Relaxed surfaces of LaTaO4 (Pbca)

Miller indices refer to the conventional cell with roughly a = 7.6 Å, b = 8.0 Å, c = 11.2 Å. A slab's termination, or an adsorbate's site, needn't be the most stable one. Unless it was free, the lattice is the bulk crystal's, which may come from another functional.

A (001) slab (8 La, 32 O and 8 Ta atoms), relaxed in r2SCAN:
48
Lattice="7.5233 0 0 0 7.9621 0 0 0 26.1578" pbc="T T F"
La 1.891 6.939 8.309
O 0.541 0.987 8.424
O 3.241 0.988 8.424
O 0.538 4.949 8.405
O 3.242 4.949 8.405
La 1.891 2.968 8.576
O 5.652 5.404 9.823
O 5.653 0.548 9.877
O 4.023 2.971 10.209
O 7.283 2.97 10.209
Ta 3.838 0.936 10.272
Ta 7.467 0.94 10.272
Ta 3.86 4.961 10.254
Ta 7.445 4.965 10.254
O 0.41 6.95 10.273
O 3.372 6.951 10.273
O 1.892 1.323 10.823
O 1.891 4.626 10.787
O 4.244 0.958 12.204
O 7.061 0.957 12.204
O 4.257 4.995 12.176
O 7.048 4.994 12.175
La 5.653 2.954 12.805
La 5.653 6.968 12.888
La 1.891 4.962 13.213
La 1.892 1.013 13.296
O 0.483 3.01 13.897
O 3.3 3.011 13.897
O 0.495 6.935 13.925
O 3.286 6.936 13.926
O 5.653 2.645 15.278
O 5.653 7.304 15.314
Ta 0.077 3.031 15.829
Ta 3.706 3.028 15.829
O 4.172 4.98 15.828
O 7.133 4.979 15.828
Ta 0.098 6.969 15.847
Ta 3.684 6.965 15.847
O 0.262 0.997 15.892
O 3.522 0.998 15.892
O 1.891 3.42 16.224
O 1.891 6.526 16.278
La 5.652 0.999 17.525
O 4.303 2.981 17.677
O 7.003 2.98 17.677
O 4.3 6.981 17.696
O 7.004 6.981 17.696
La 5.653 4.991 17.793

A (100) slab (16 La, 64 O and 16 Ta atoms), relaxed in r2SCAN:
96
Lattice="7.9621 0 0 0 11.0993 0 0 0 30.7263" pbc="T T F"
O 3.023 3.631 7.853
O 0.958 9.181 7.853
La 0.956 0.367 8.144
La 3.025 5.917 8.144
O 7.155 1.796 8.353
O 4.789 7.345 8.353
O 2.868 1.038 9.13
O 1.114 6.588 9.13
Ta 3.088 2.886 9.561
Ta 0.893 8.435 9.561
Ta 7.013 2.847 9.889
O 5.005 2.896 9.92
O 1.052 3.098 9.922
Ta 4.93 8.397 9.889
O 6.939 8.446 9.92
O 2.929 8.647 9.922
O 6.891 4.709 10.182
O 3.149 4.879 10.22
O 5.052 10.258 10.182
O 0.832 10.429 10.22
La 1.001 5.292 11.379
La 2.981 10.842 11.379
O 7.035 1.858 11.526
O 4.908 7.408 11.526
O 2.977 2.173 11.578
O 1.004 7.723 11.578
La 4.998 4.948 11.827
La 6.945 10.498 11.827
O 7.182 4.374 12.825
O 4.761 9.924 12.825
O 2.839 4.547 13.021
O 1.142 10.097 13.021
Ta 2.917 2.604 13.437
O 5.01 2.838 13.368
Ta 1.064 8.154 13.437
O 6.933 8.388 13.368
Ta 6.945 2.62 13.512
Ta 4.998 8.169 13.512
O 0.999 2.324 13.647
O 2.982 7.874 13.647
O 6.823 0.676 13.968
O 3.174 0.786 14.006
O 5.12 6.225 13.968
O 0.807 6.336 14.006
La 1.021 0.17 15.191
La 2.96 5.719 15.191
O 6.981 3.255 15.342
O 4.962 8.805 15.342
O 3 3.255 15.384
O 0.981 8.805 15.384
La 5.002 0.17 15.535
La 6.941 5.719 15.535
O 7.155 0.786 16.72
O 4.788 6.336 16.72
O 2.842 0.676 16.758
O 1.139 6.225 16.758
O 4.98 2.324 17.08
O 6.963 7.874 17.08
Ta 2.964 2.62 17.215
Ta 1.017 8.169 17.215
Ta 6.898 2.604 17.289
Ta 5.045 8.154 17.289
O 1.029 2.838 17.358
O 2.952 8.388 17.358
O 6.82 4.547 17.705
O 5.123 10.097 17.705
O 3.201 4.374 17.901
O 0.78 9.924 17.901
La 1.017 4.948 18.899
La 2.964 10.498 18.899
O 6.958 2.173 19.148
O 4.985 7.723 19.148
O 3.054 1.858 19.2
O 0.927 7.408 19.2
La 4.982 5.292 19.348
La 6.962 10.842 19.348
O 2.91 4.709 20.544
O 7.13 4.879 20.507
O 1.071 10.258 20.544
O 4.813 10.429 20.507
Ta 3.032 2.847 20.837
O 1.024 2.896 20.806
O 5.033 3.098 20.804
Ta 0.949 8.397 20.837
O 2.958 8.446 20.806
O 6.91 8.647 20.804
Ta 7.07 2.886 21.165
Ta 4.874 8.435 21.165
O 6.849 1.038 21.597
O 5.095 6.588 21.597
O 3.174 1.796 22.373
O 0.807 7.345 22.373
La 4.937 0.367 22.582
La 7.006 5.917 22.582
O 7.004 3.631 22.874
O 4.939 9.181 22.874

A (010) slab (16 La, 64 O and 16 Ta atoms), relaxed in r2SCAN:
96
Lattice="7.5233 0 0 0 11.0993 0 0 0 29.725" pbc="T T F"
O 1.722 2.354 7.582
O 5.483 3.196 7.582
O 3.865 0.843 7.675
O 0.103 4.706 7.675
O 4.084 7.878 7.896
O 0.322 8.771 7.896
O 7.038 0.94 8.035
O 3.276 4.61 8.035
La 5.362 5.809 7.984
La 1.6 10.84 7.984
Ta 3.656 2.678 8.065
Ta 7.418 2.871 8.065
O 7.017 6.496 9.697
Ta 3.808 8.243 9.678
Ta 0.046 8.406 9.678
O 3.255 10.153 9.697
La 5.468 0.248 9.775
La 1.707 5.302 9.775
O 3.807 2.485 9.878
O 0.045 3.064 9.878
O 1.916 7.679 9.882
O 5.677 8.97 9.882
O 4.343 6.384 10.029
O 0.581 10.265 10.029
O 6.839 0.959 11.7
O 3.077 4.59 11.7
O 1.812 2.116 11.844
O 5.573 3.433 11.844
La 5.806 5.891 11.878
O 7.522 8.181 11.859
O 3.761 8.468 11.859
La 2.044 10.758 11.878
O 4.189 0.874 11.971
Ta 7.467 2.737 12.014
Ta 3.705 2.813 12.014
O 0.427 4.676 11.971
Ta 0.049 8.326 13.728
Ta 3.811 8.323 13.728
O 4.287 6.389 13.758
O 0.525 10.26 13.758
La 5.729 0.288 13.861
O 7.359 2.559 13.874
O 3.597 2.991 13.874
La 1.968 5.262 13.861
O 1.925 7.697 13.885
O 5.687 8.952 13.885
O 7.01 6.494 13.987
O 3.248 10.155 13.987
O 4.275 0.944 15.738
O 0.513 4.605 15.738
O 1.836 2.148 15.84
O 5.598 3.402 15.84
La 5.556 5.837 15.864
O 3.926 8.108 15.851
O 0.164 8.541 15.851
La 1.794 10.812 15.864
O 6.998 0.839 15.967
Ta 3.713 2.776 15.997
Ta 7.474 2.773 15.997
O 3.236 4.71 15.967
Ta 3.818 8.287 17.711
Ta 0.056 8.362 17.711
La 5.479 0.341 17.847
La 1.717 5.208 17.847
O 7.096 6.424 17.754
O 3.335 10.225 17.754
O 3.762 2.631 17.866
O 0.001 2.918 17.866
O 1.95 7.666 17.881
O 5.712 8.983 17.881
O 4.446 6.509 18.025
O 0.684 10.14 18.025
O 6.942 0.834 19.696
O 3.18 4.715 19.696
O 1.846 2.129 19.843
O 5.608 3.421 19.843
O 7.478 8.035 19.847
O 3.716 8.614 19.847
O 4.268 0.946 20.028
Ta 7.477 2.694 20.047
Ta 3.715 2.856 20.047
O 0.507 4.603 20.028
La 5.817 5.798 19.95
La 2.055 10.851 19.95
La 5.923 0.259 21.741
La 2.161 5.29 21.741
O 4.247 6.49 21.69
Ta 0.105 8.228 21.66
Ta 3.867 8.421 21.66
O 0.486 10.159 21.69
O 7.201 2.328 21.829
O 3.44 3.222 21.829
O 7.42 6.393 22.05
O 3.658 10.256 22.05
O 2.04 7.903 22.143
O 5.802 8.746 22.143
